Relaxed structures: P-62m Yb3Si5(10-10) on C2/m As2Te3(100)

3 cells of Yb3Si5(10-10) on 2 of As2Te3(100), with [0001] along [010]; the film is strained by −2.5% and −4.2% in the plane and +1.9% along its normal. The learned potential PET-MAD placed the film on the substrate, for up to three pairs of terminations. DFT then relaxed up to 6 Å on each side of the interface, with the rest of the substrate held and the rest of the film rigid, and the same atoms of each slab alone.

The strained slab of P-62m Yb3Si5(10-10) alone (30 Si and 18 Yb atoms), relaxed in r2SCAN+rVV10:
48
Lattice="4.0217 0 0 0 20.045 0 0 0 24" pbc="T T F"
Si 0.031 3.599 7.092
Si 0.031 10.281 7.091
Si 0.031 16.963 7.091
Yb 2.042 5.703 7.227
Yb 2.042 12.385 7.227
Yb 2.042 19.067 7.227
Si 0.031 0.33 8.942
Si 0.031 7.012 8.942
Si 0.031 13.694 8.942
Yb 2.042 2.517 9.096
Si 0.031 4.669 9.128
Yb 2.042 9.199 9.096
Si 0.031 11.351 9.128
Yb 2.042 15.88 9.096
Si 0.031 18.033 9.128
Yb 2.042 5.891 10.98
Yb 2.042 12.573 10.98
Yb 2.042 19.254 10.98
Si 0.031 1.418 11.059
Si 0.031 8.099 11.059
Si 0.031 14.781 11.059
Si 0.031 3.749 11.296
Si 0.031 10.43 11.296
Si 0.031 17.112 11.296
Si 0.03 0.045 13.003
Yb 2.042 2.478 13.007
Si 0.03 6.727 13.003
Yb 2.042 9.16 13.007
Si 0.03 13.409 13.003
Yb 2.042 15.841 13.007
Si 0.032 1.246 15.037
Si 0.029 3.55 15.05
Yb 2.042 5.689 15.022
Si 0.032 7.928 15.037
Si 0.029 10.231 15.05
Yb 2.042 12.371 15.022
Si 0.032 14.609 15.037
Si 0.029 16.913 15.05
Yb 2.042 19.052 15.022
Si 0.025 0.139 17.097
Si 0.025 6.821 17.097
Si 0.025 13.502 17.097
Yb 2.042 2.344 17.217
Si 0.03 4.532 17.163
Yb 2.042 9.026 17.217
Si 0.03 11.213 17.163
Yb 2.042 15.708 17.217
Si 0.03 17.895 17.163

The interface (32 As, 30 Si, 48 Te and 18 Yb atoms), relaxed in r2SCAN+rVV10:
128
Lattice="4.0217 0 0 0 20.045 0 0 0 53.76" pbc="T T F"
Te 2.009 5.13 6.581
Te 2.009 15.152 6.581
As 4.021 6.503 7.78
As 4.021 16.526 7.78
Te 4.013 1.828 7.995
Te 4.013 11.85 7.995
As 2.002 3.485 9.121
As 2.002 13.507 9.121
Te 2.004 8.779 9.428
Te 2.004 18.802 9.428
Te 4.019 5.363 10.145
Te 4.019 15.385 10.145
As 4.012 0.605 10.456
As 4.012 10.628 10.456
Te 2.004 2.265 11.575
Te 2.004 12.288 11.575
As 2.011 7.554 11.751
As 2.011 17.576 11.751
Te 0 8.959 12.958
Te 0 18.982 12.958
Te 0 4.615 13.95
Te 0 14.637 13.95
As 2.011 6.02 15.157
As 2.011 16.042 15.157
Te 2.011 1.298 15.333
Te 2.011 11.32 15.333
As 0 2.949 16.442
As 0 12.971 16.442
Te 0 8.182 16.712
Te 0 18.204 16.712
Te 2.011 4.8 17.499
Te 2.011 14.823 17.499
As 2.011 0.011 17.769
As 2.011 10.034 17.769
Te 0 1.662 18.878
Te 0 11.685 18.878
As 0 6.962 19.054
As 0 16.985 19.054
Te 2.011 8.367 20.261
Te 2.011 18.39 20.261
Te 2.011 4.023 21.253
Te 2.011 14.046 21.253
As 0 5.428 22.46
As 0 15.45 22.46
Te 0 0.706 22.635
Te 0 10.728 22.635
As 2.011 2.357 23.744
As 2.011 12.379 23.744
Te 2.011 7.59 24.014
Te 2.011 17.612 24.014
Te 0 4.208 24.802
Te 0 14.231 24.802
As 0 9.442 25.072
As 0 19.464 25.072
Te 2.011 1.07 26.181
Te 2.011 11.093 26.181
As 2.011 6.37 26.357
As 2.011 16.393 26.357
Te 0 7.775 27.564
Te 0 17.798 27.564
Te 0 3.431 28.555
Te 0 13.454 28.555
Te 1.964 0.036 29.736
As 2.007 4.851 29.732
As 2.018 14.88 29.748
Te 1.995 10.103 30.078
As 0.003 1.717 30.893
As 0.034 11.798 31.173
Te 0.003 16.978 31.186
Te 0.009 6.969 31.272
Te 1.978 3.431 32.018
Te 2.013 13.707 32.204
As 1.997 18.982 32.174
As 1.999 8.831 32.445
As 3.957 5.227 33.217
Te 0.005 0.502 33.396
As 4.017 15.579 33.352
Te 0.023 10.55 33.598
Te 2.083 17.416 34.708
Te 2.01 6.658 34.75
Si 2.113 3.138 36.731
Si 2.111 0.814 36.838
Si 2.123 9.869 36.81
Yb 0.112 11.939 36.801
Si 2.121 14.006 36.766
Yb 0.101 5.336 36.898
Yb 0.099 18.707 36.874
Si 2.133 16.287 36.959
Si 2.163 7.611 37.109
Yb 0.104 2.019 38.731
Yb 0.113 15.333 38.808
Si 2.116 4.19 38.852
Yb 0.124 8.717 38.851
Si 2.127 10.894 38.891
Si 2.113 17.598 38.882
Si 2.122 13.227 38.999
Si 2.117 19.94 39.035
Si 2.115 6.541 39.16
Si 2.119 2.829 40.789
Si 2.128 9.538 40.815
Si 2.12 16.198 40.786
Yb 0.107 5.199 40.872
Yb 0.113 11.953 40.858
Yb 0.107 18.619 40.856
Yb 0.11 1.898 42.768
Si 2.12 4.137 42.77
Si 2.121 6.423 42.76
Yb 0.11 8.58 42.768
Si 2.12 10.818 42.77
Si 2.121 13.105 42.76
Yb 0.11 15.261 42.768
Si 2.12 17.5 42.77
Si 2.121 19.787 42.76
Si 2.118 3.026 44.827
Si 2.118 9.707 44.827
Si 2.118 16.389 44.827
Si 2.121 0.724 44.884
Yb 0.111 5.226 44.939
Si 2.121 7.405 44.884
Yb 0.111 11.908 44.939
Si 2.121 14.087 44.884
Yb 0.111 18.59 44.939
Yb 0.111 1.977 46.825
Yb 0.111 8.659 46.825
Yb 0.111 15.341 46.825
Si 2.118 6.466 46.982
Si 2.118 13.148 46.982
Si 2.118 19.829 46.982

The strained slab of P-62m Yb3Si5(10-10) alone (30 Si and 18 Yb atoms), relaxed in r2SCAN+rVV10:
48
Lattice="4.0217 0 0 0 20.045 0 0 0 24" pbc="T T F"
Si 2.119 0.803 7.023
Si 2.119 3.144 6.99
Si 2.119 7.485 7.023
Si 2.119 9.826 6.99
Si 2.119 14.166 7.023
Si 2.119 16.508 6.99
Yb 0.108 5.334 7.112
Yb 0.108 12.015 7.112
Yb 0.108 18.697 7.112
Yb 0.108 2.014 8.99
Yb 0.108 8.695 8.99
Yb 0.108 15.377 8.99
Si 2.119 4.211 9.078
Si 2.119 10.893 9.078
Si 2.119 17.574 9.078
Si 2.119 6.559 9.214
Si 2.119 13.241 9.214
Si 2.119 19.923 9.214
Si 2.119 2.888 11.026
Si 2.119 9.569 11.026
Si 2.119 16.251 11.026
Yb 0.108 5.296 11.079
Yb 0.108 11.978 11.079
Yb 0.108 18.659 11.079
Yb 0.108 1.946 13.003
Si 2.118 4.184 13.004
Si 2.119 6.471 12.995
Yb 0.108 8.627 13.003
Si 2.118 10.866 13.004
Si 2.119 13.152 12.995
Yb 0.108 15.309 13.003
Si 2.118 17.547 13.004
Si 2.119 19.834 12.995
Si 2.119 0.771 15.119
Si 2.116 3.073 15.061
Si 2.119 7.453 15.119
Si 2.116 9.755 15.061
Si 2.119 14.134 15.119
Si 2.116 16.436 15.061
Yb 0.109 5.274 15.173
Yb 0.109 11.955 15.173
Yb 0.109 18.637 15.173
Yb 0.109 2.025 17.06
Yb 0.109 8.706 17.06
Yb 0.109 15.388 17.06
Si 2.116 6.513 17.216
Si 2.116 13.195 17.216
Si 2.116 19.877 17.216
